Relaxed surfaces of Y2Mo3N6 (P63/mcm)

Miller indices refer to the conventional cell with roughly a = 5.2 Å, c = 11.3 Å. A slab's termination, or an adsorbate's site, needn't be the most stable one. Unless it was free, the lattice is the bulk crystal's, which may come from another functional.

A (0001) slab (6 Mo, 12 N and 4 Y atoms), relaxed in r2SCAN:
22
Lattice="5.1523 0 0 -2.5761 4.462 0 0 0 26.5912" pbc="T T F"
Y 2.576 1.487 7.913
N 3.421 0.014 9.238
N 0.878 1.492 9.238
N 3.43 2.955 9.238
Mo -0.835 1.479 10.473
Mo 1.713 3 10.473
Mo -0.878 4.446 10.473
N 3.422 0.005 11.725
N 0.869 1.496 11.725
N 3.437 2.961 11.725
Y 2.576 1.487 13.293
Y 0 2.975 13.298
N -0.861 1.501 14.866
N 1.707 2.966 14.866
N -0.846 4.457 14.866
Mo 3.454 0.016 16.118
Mo 0.863 1.462 16.118
Mo 3.411 2.983 16.118
N -0.853 1.507 17.353
N 1.698 2.97 17.353
N -0.845 4.448 17.353
Y 0 2.975 18.678

A (0001) slab (6 Mo, 12 N and 4 Y atoms), relaxed in r2SCAN with the first 11 atoms held:
22
Lattice="5.1523 0 0 -2.5761 4.462 0 0 0 25.023" pbc="T T F"
N 1.73 0 10.159
N -0.865 1.498 10.159
N 1.711 2.964 10.159
Y 2.576 1.487 11.727
Y 0 2.975 11.727
N 3.422 0 13.296
N 0.865 1.498 13.296
N -1.711 2.964 13.296
Mo 1.7 0 14.55
Mo -0.85 1.472 14.55
Mo 1.726 2.99 14.55
N 1.725 0 7.787
N -0.862 1.494 7.787
N 1.714 2.968 7.787
Mo 3.451 0 8.846
Mo 0.851 1.473 8.846
Mo -1.726 2.989 8.846
N 3.41 0 15.824
N 0.871 1.509 15.824
N -1.705 2.953 15.824
Y 2.576 1.487 17.275
Y 0 2.975 17.275

A (10-12) slab (18 Mo, 36 N and 12 Y atoms), relaxed in r2SCAN:
66
Lattice="5.1523 0 0 0 14.3919 0 0 0 25.3958" pbc="T T F"
N 4.145 6.624 7.728
N 3.583 13.82 7.728
Y 5.027 1.118 8.335
Mo 3.431 5.07 8.324
Y 2.702 8.314 8.335
Mo 4.298 12.266 8.324
N 4.253 3.138 8.358
N 3.475 10.334 8.358
N 1.676 5.623 8.742
N 0.9 12.819 8.742
Mo 0.813 3.934 9.35
Mo 1.764 11.13 9.35
N 1.631 2.018 9.506
N 0.945 9.214 9.506
Y 0.111 7.098 9.731
Y 2.465 14.294 9.731
N 4.244 5.002 10.089
N 3.485 12.198 10.089
Mo 3.361 2.989 10.359
Mo 4.367 10.185 10.359
N 4.256 1.088 10.616
N 3.473 8.284 10.616
N 1.648 3.899 11.204
N 0.928 11.095 11.204
Mo 0.796 2.001 11.53
Mo 1.781 9.197 11.53
N 1.69 0.132 11.91
N 0.886 7.328 11.91
Y 5.149 5.209 12.138
Y 2.58 12.405 12.138
N 4.256 2.999 12.281
N 3.472 10.195 12.281
Mo 3.416 1.11 12.698
Mo 4.313 8.306 12.698
N 3.472 6.418 13.115
N 4.256 13.614 13.115
Y 2.58 4.208 13.258
Y 5.149 11.404 13.258
N 1.69 2.088 13.486
N 0.886 9.284 13.486
Mo 0.796 0.22 13.866
Mo 1.781 7.416 13.866
N 0.928 5.517 14.192
N 1.648 12.713 14.192
N 4.256 1.133 14.779
N 3.473 8.329 14.779
Mo 4.367 6.427 15.037
Mo 3.361 13.623 15.037
N 3.485 4.414 15.307
N 4.244 11.61 15.307
Y 2.465 2.319 15.665
Y 0.111 9.515 15.665
N 1.631 0.202 15.89
N 0.945 7.398 15.89
Mo 1.764 5.483 16.046
Mo 0.813 12.679 16.046
N 0.9 3.793 16.654
N 1.676 10.989 16.654
N 3.475 6.279 17.038
N 4.253 13.475 17.038
Y 5.027 1.102 17.061
Mo 4.298 4.347 17.072
Y 2.702 8.298 17.061
Mo 3.431 11.543 17.072
N 3.583 2.792 17.668
N 4.145 9.988 17.668

A (11-23) slab (30 Mo, 60 N and 20 Y atoms), relaxed in r2SCAN:
110
Lattice="8.924 0 0 4.462 13.6828 0 0 0 25.9293" pbc="T T F"
Y 5.652 12.223 7.845
N 11.984 9.469 7.948
N 7.398 2.556 8.32
N 9.029 9.731 8.311
N 6.017 9.884 8.281
N 4.38 2.848 8.386
Y 6.137 5.016 8.523
N 1.524 2.79 8.609
Y 2.831 4.827 8.558
Mo 2.891 1.379 8.737
Mo 8.938 1.479 8.718
N 4.499 6.478 8.688
Mo 5.747 1.6 8.772
N 10.438 6.633 8.781
N 7.453 6.758 8.786
Mo 3.111 8.054 8.976
Mo 9.01 8.068 9.042
Mo 5.886 8.236 9.018
Y 10.814 10.982 9.19
N 7.334 13 9.191
N 10.384 13.228 9.21
N 4.346 13.086 9.266
Y 7.635 10.781 9.787
N 10.457 8.59 10.33
N 4.446 8.52 10.44
N 7.462 8.589 10.42
N 2.903 1.384 10.699
N 5.882 1.502 10.747
Mo 5.887 13.542 10.727
Mo 8.895 13.586 10.675
Mo 11.871 13.61 10.7
N 8.899 1.434 10.75
Y 7.386 3.273 10.788
Y 1.474 3.264 10.859
N 2.976 4.984 10.89
N 5.982 5.028 10.858
N 8.923 4.995 10.973
Mo 4.476 6.452 11.022
Mo 7.474 6.538 11.006
Mo 10.421 6.502 11.006
N 11.828 11.614 11.314
N 5.976 11.57 11.396
N 8.989 11.617 11.361
Y 5.919 9.351 11.95
Y 11.777 9.42 11.882
N 2.997 7.023 12.401
N 5.962 7.031 12.411
N 8.967 7.027 12.442
Mo 4.447 12.138 12.791
Mo 7.449 12.132 12.833
Mo 10.372 12.146 12.808
N 11.87 13.638 12.803
N 8.91 13.661 12.799
Y 2.961 1.74 12.946
N 5.951 13.623 12.851
Y 5.963 1.758 12.984
N 1.516 3.542 13.126
N 4.476 3.519 13.13
N 7.435 3.557 13.078
Mo 3.014 5.035 13.122
Mo 5.937 5.048 13.096
Mo 8.939 5.042 13.139
N 7.424 10.149 13.518
N 4.419 10.153 13.487
N 10.389 10.157 13.528
Y 7.467 7.829 13.98
Y 10.533 7.76 14.048
N 7.41 5.61 14.533
N 4.397 5.563 14.568
N 10.482 5.566 14.615
Mo 5.912 10.642 14.924
Mo 8.91 10.728 14.907
Mo 11.889 10.678 14.923
N 4.463 12.185 14.956
N 10.41 12.196 15.04
Y 1.538 0.225 15.141
Y 7.45 0.234 15.07
N 7.404 12.153 15.071
N 3.042 1.995 15.182
N 6.021 2.113 15.23
N 8.949 2.064 15.179
Mo 1.515 3.57 15.229
Mo 7.499 3.638 15.203
Mo 4.491 3.594 15.254
N 5.924 8.591 15.509
N 8.94 8.66 15.489
N 2.929 8.591 15.6
Y 5.751 6.399 16.142
N 3.002 3.952 16.719
N 9.04 4.094 16.663
N 6.052 4.18 16.738
Y 2.572 6.198 16.739
Mo 7.5 8.945 16.911
Mo 4.376 9.112 16.887
Mo 10.275 9.126 16.954
N 5.933 10.422 17.143
N 11.872 10.547 17.149
Mo 3.177 1.897 17.157
Mo 8.91 2.018 17.211
Mo 6.033 2.118 17.193
N 8.887 10.702 17.241
N 7.4 0.707 17.32
Y 7.249 12.164 17.406
Y 10.555 12.353 17.371
N 4.544 0.649 17.543
N 1.526 0.941 17.609
N 7.369 7.296 17.648
N 4.357 7.449 17.618
N 10.326 7.711 17.982
Y 7.734 4.957 18.084
